Relaxed surfaces of PrCo2Ga (Pmma)

Miller indices refer to the conventional cell with roughly a = 5.0 Å, b = 4.0 Å, c = 7.0 Å. A slab's termination, or an adsorbate's site, needn't be the most stable one. Unless it was free, the lattice is the bulk crystal's, which may come from another functional.

A (001) slab (8 Co, 4 Ga and 4 Pr atoms, net moment 8.7 μB), relaxed in RPBE:
16
Lattice="4.0196 0 0 0 5.135 0 0 0 27.0522" pbc="T T F"
Ga 2.01 1.284 7.795
Pr 0 3.851 7.756
Co 0 1.284 9.424
Co 2.01 2.597 9.936
Co 2.01 5.105 9.936
Co 0 3.851 10.572
Pr 0 1.284 12.179
Ga 2.01 3.851 12.174
Ga 2.01 1.284 14.878
Pr 0 3.851 14.873
Co 0 1.284 16.481
Co 2.01 0.029 17.116
Co 2.01 2.538 17.116
Co 0 3.851 17.628
Pr 0 1.284 19.296
Ga 2.01 3.851 19.258

A (001) slab with H added as an adsorbate (16 Co, 8 Ga, 1 H and 8 Pr atoms, net moment 17.9 μB), relaxed in RPBE with the first 20 atoms held:
33
Lattice="4.0196 5.135 0 -4.0196 5.135 0 0 0 27.0522" pbc="T T F"
Pr 0 3.851 6.506
Ga -2.01 6.419 6.545
Ga 2.01 6.419 6.545
Pr 0 8.986 6.506
Co 0 1.284 8.174
Co 0 6.419 8.174
Co -2.01 2.597 8.686
Co 2.01 2.597 8.686
Co -2.01 5.105 8.686
Co 2.01 5.105 8.686
Co 0 3.851 9.322
Co 0 8.986 9.322
Pr 0 1.284 10.929
Ga -2.01 3.851 10.924
Ga 2.01 3.851 10.924
Pr 0 6.419 10.929
Pr 0 3.851 13.623
Ga -2.01 6.419 13.628
Ga 2.01 6.419 13.628
Pr 0 8.986 13.623
Co 0.003 1.295 15.247
Co -0.003 6.43 15.247
Co 2.01 2.592 15.847
Co 2.01 5.129 15.815
Co -2.01 5.163 15.848
Co 2.01 7.677 15.858
Co 0.011 3.873 16.407
Co -0.011 9.008 16.406
Ga -2.011 3.86 17.992
Pr 0.048 1.334 18.074
Ga 2.011 3.973 18.083
Pr -0.049 6.468 18.074
H -2.01 7.506 19.063

A (001) slab with H added as an adsorbate (16 Co, 8 Ga, 1 H and 8 Pr atoms, net moment 17.7 μB), relaxed in RPBE with the first 20 atoms held:
33
Lattice="4.0196 5.135 0 -4.0196 5.135 0 0 0 27.0522" pbc="T T F"
Pr 0 3.851 6.506
Ga -2.01 6.419 6.545
Ga 2.01 6.419 6.545
Pr 0 8.986 6.506
Co 0 1.284 8.174
Co 0 6.419 8.174
Co -2.01 2.597 8.686
Co 2.01 2.597 8.686
Co -2.01 5.105 8.686
Co 2.01 5.105 8.686
Co 0 3.851 9.322
Co 0 8.986 9.322
Pr 0 1.284 10.929
Ga -2.01 3.851 10.924
Ga 2.01 3.851 10.924
Pr 0 6.419 10.929
Pr 0 3.851 13.623
Ga -2.01 6.419 13.628
Ga 2.01 6.419 13.628
Pr 0 8.986 13.623
Co -0.001 1.284 15.268
Co 0.001 6.419 15.268
Co -2.01 5.159 15.813
Co -2.01 7.679 15.813
Co 2.01 5.147 15.875
Co 2.01 7.691 15.875
Co 0 3.851 16.385
Co 0 8.986 16.385
Ga 2.01 3.734 17.976
Ga -2.01 3.969 17.976
Pr -0.101 1.284 18.149
Pr 0.101 6.419 18.149
H 2.01 6.419 19.398

A (001) slab with N added as an adsorbate (16 Co, 8 Ga, 1 N and 8 Pr atoms, net moment 18.6 μB), relaxed in RPBE with the first 20 atoms held:
33
Lattice="4.0196 5.135 0 -4.0196 5.135 0 0 0 27.0522" pbc="T T F"
Pr 0 3.851 6.506
Ga -2.01 6.419 6.545
Ga 2.01 6.419 6.545
Pr 0 8.986 6.506
Co 0 1.284 8.174
Co 0 6.419 8.174
Co -2.01 2.597 8.686
Co 2.01 2.597 8.686
Co -2.01 5.105 8.686
Co 2.01 5.105 8.686
Co 0 3.851 9.322
Co 0 8.986 9.322
Pr 0 1.284 10.929
Ga -2.01 3.851 10.924
Ga 2.01 3.851 10.924
Pr 0 6.419 10.929
Pr 0 3.851 13.623
Ga -2.01 6.419 13.628
Ga 2.01 6.419 13.628
Pr 0 8.986 13.623
Co 0.001 1.296 15.275
Co -0.001 6.431 15.275
Co 2.01 2.613 15.813
Co 2.01 7.688 15.835
Co -2.01 5.202 15.868
Co 2.01 5.161 15.888
Co -0.01 3.883 16.367
Co 0.01 9.018 16.367
Ga -2.01 3.824 17.955
Ga 2.01 3.922 18.12
Pr 0.097 1.375 18.251
Pr -0.097 6.51 18.251
N -2.01 7.417 19.104

A (001) slab with N added as an adsorbate (16 Co, 8 Ga, 1 N and 8 Pr atoms, net moment 19.6 μB), relaxed in RPBE with the first 20 atoms held:
33
Lattice="4.0196 5.135 0 -4.0196 5.135 0 0 0 27.0522" pbc="T T F"
Pr 0 3.851 6.506
Ga -2.01 6.419 6.545
Ga 2.01 6.419 6.545
Pr 0 8.986 6.506
Co 0 1.284 8.174
Co 0 6.419 8.174
Co -2.01 2.597 8.686
Co 2.01 2.597 8.686
Co -2.01 5.105 8.686
Co 2.01 5.105 8.686
Co 0 3.851 9.322
Co 0 8.986 9.322
Pr 0 1.284 10.929
Ga -2.01 3.851 10.924
Ga 2.01 3.851 10.924
Pr 0 6.419 10.929
Pr 0 3.851 13.623
Ga -2.01 6.419 13.628
Ga 2.01 6.419 13.628
Pr 0 8.986 13.623
Co 0 1.311 15.263
Co 0 6.392 15.263
Co -2.023 5.168 15.896
Co 2.023 5.168 15.896
Co -1.997 7.67 15.896
Co 1.997 7.67 15.896
Co 0 8.986 16.344
Co 0 3.851 16.472
Pr 0 1.376 18.196
Ga -2.085 3.851 18.192
Ga 2.085 3.851 18.192
Pr 0 6.327 18.196
N 0 3.851 18.397

A (001) slab (16 Co, 8 Ga and 8 Pr atoms, net moment 17.5 μB), relaxed in RPBE with the first 20 atoms held:
32
Lattice="4.0196 5.135 0 -4.0196 5.135 0 0 0 27.0522" pbc="T T F"
Pr 0 3.851 6.506
Ga -2.01 6.419 6.545
Ga 2.01 6.419 6.545
Pr 0 8.986 6.506
Co 0 1.284 8.174
Co 0 6.419 8.174
Co -2.01 2.597 8.686
Co 2.01 2.597 8.686
Co -2.01 5.105 8.686
Co 2.01 5.105 8.686
Co 0 3.851 9.322
Co 0 8.986 9.322
Pr 0 1.284 10.929
Ga -2.01 3.851 10.924
Ga 2.01 3.851 10.924
Pr 0 6.419 10.929
Pr 0 3.851 13.623
Ga -2.01 6.419 13.628
Ga 2.01 6.419 13.628
Pr 0 8.986 13.623
Co 0 1.288 15.246
Co 0 6.423 15.246
Co -2.01 5.165 15.863
Co 2.01 5.164 15.864
Co -2.01 7.685 15.863
Co 2.01 7.684 15.862
Co 0.001 3.859 16.381
Co -0.001 8.994 16.381
Ga -2.01 3.858 18.013
Ga 2.01 3.86 18.017
Pr 0 1.293 18.052
Pr 0 6.428 18.052
